Relaxed point defects in GaTe (Fm-3m)

Each is one defect in a periodic cell, named by the atoms that it adds and removes. Nearby atoms may have rearranged, and its site needn't be the most stable one. Unless it was free, the lattice is the bulk crystal's, which may come from another functional.

One Ga vacancy (Ga26Te27), relaxed in r2SCAN:
53
Lattice="8.7882 0 -8.7882 0 -8.7882 -8.7882 -17.5764 17.5764 17.5764" pbc="T T T"
Ga 2.917 -5.871 -8.788
Te 2.911 -2.911 -8.788
Ga 5.871 -2.917 -8.788
Ga 0 -5.871 -5.871
Te 0 -2.911 -5.877
Ga 2.926 -2.926 -5.862
Te 2.911 0 -5.877
Ga 5.871 0 -5.871
Ga 0 0 -5.788
Te 0 0 -2.979
Te -2.933 -2.933 -2.933
Ga 0 -2.917 -2.917
Ga -2.917 0 -2.917
Ga 2.917 0 -2.917
Te -2.933 2.933 -2.933
Ga 0 2.917 -2.917
Te 2.933 2.933 -2.933
Ga -5.788 0 0
Te -2.979 0 0
Te -5.877 2.911 0
Ga -2.917 2.917 0
Te 0 2.979 0
Ga 0 5.788 0
Ga -5.871 5.871 0
Te -2.911 5.877 0
Te -8.788 2.911 2.911
Ga -5.862 2.926 2.926
Te -2.933 2.933 2.933
Ga -8.788 5.871 2.917
Te -5.856 5.856 2.933
Ga -2.926 5.862 2.926
Ga -5.871 8.788 2.917
Te -2.911 8.788 2.911
Te -8.788 8.788 2.979
Ga -8.788 8.788 5.788
Ga -11.714 5.862 5.862
Te -8.788 5.877 5.877
Ga -5.862 5.862 5.862
Te -11.699 8.788 5.877
Te -5.877 8.788 5.877
Ga -11.714 11.714 5.862
Te -8.788 11.699 5.877
Ga -5.862 11.714 5.862
Te -14.597 8.788 8.788
Ga -11.789 8.788 8.788
Te -8.788 8.788 8.788
Te -11.699 11.699 8.788
Ga -8.788 11.789 8.788
Te -8.788 14.597 8.788
Te -14.644 11.721 11.721
Ga -11.714 11.714 11.714
Te -11.721 14.644 11.721
Te -14.644 14.644 14.644

One Te vacancy (Ga27Te26), relaxed in r2SCAN:
53
Lattice="8.7882 0 -8.7882 0 -8.7882 -8.7882 -17.5764 17.5764 17.5764" pbc="T T T"
Ga 2.929 -8.735 -11.712
Ga 5.838 -5.834 -11.714
Te 2.929 -2.875 -8.825
Ga 5.854 -2.909 -8.829
Ga 2.929 -0.059 -8.813
Te -0.024 -2.877 -5.892
Ga -0.004 0.04 -5.898
Te 2.929 -0.037 -5.916
Ga 5.862 0.04 -5.898
Ga 2.929 2.994 -5.746
Te -2.93 -2.904 -2.966
Ga 0.004 -2.908 -2.969
Ga -2.935 0.029 -2.97
Te -0.004 0.026 -2.965
Te 2.929 2.949 -2.973
Te -2.9 2.959 -2.944
Ga 0.02 2.954 -2.925
Ga -5.859 2.959 -2.841
Te -2.945 0.042 -0.051
Te -5.859 2.941 -0.098
Ga 0.002 0.028 -0.04
Ga -2.836 2.953 -0.012
Te -0.024 2.957 -0.029
Te -2.947 5.864 -0.047
Ga 0.005 5.88 -0.041
Ga -5.859 5.968 0.003
Te -8.835 2.944 2.874
Te -2.883 2.944 2.874
Ga -8.775 5.884 2.893
Te -5.859 5.874 2.875
Ga -2.942 5.884 2.893
Te -8.787 8.797 2.895
Te -2.93 8.797 2.895
Ga -5.859 9.217 2.875
Ga -5.859 11.867 3.272
Ga -11.722 5.88 5.819
Te -8.787 5.884 5.822
Te -11.714 8.814 5.823
Ga -8.783 8.817 5.818
Te -5.859 8.789 5.818
Te -8.817 11.747 5.844
Ga -5.859 5.867 5.857
Ga -11.72 8.816 8.748
Te -8.773 8.83 8.737
Te -8.771 14.652 8.741
Te -14.647 8.778 8.772
Te -11.694 11.745 8.76
Ga -8.882 11.741 8.776
Ga -17.35 11.758 11.68
Ga -11.944 11.758 11.68
Ga -14.647 14.534 11.684
Te -11.693 14.699 11.684
Te -14.647 14.715 14.639
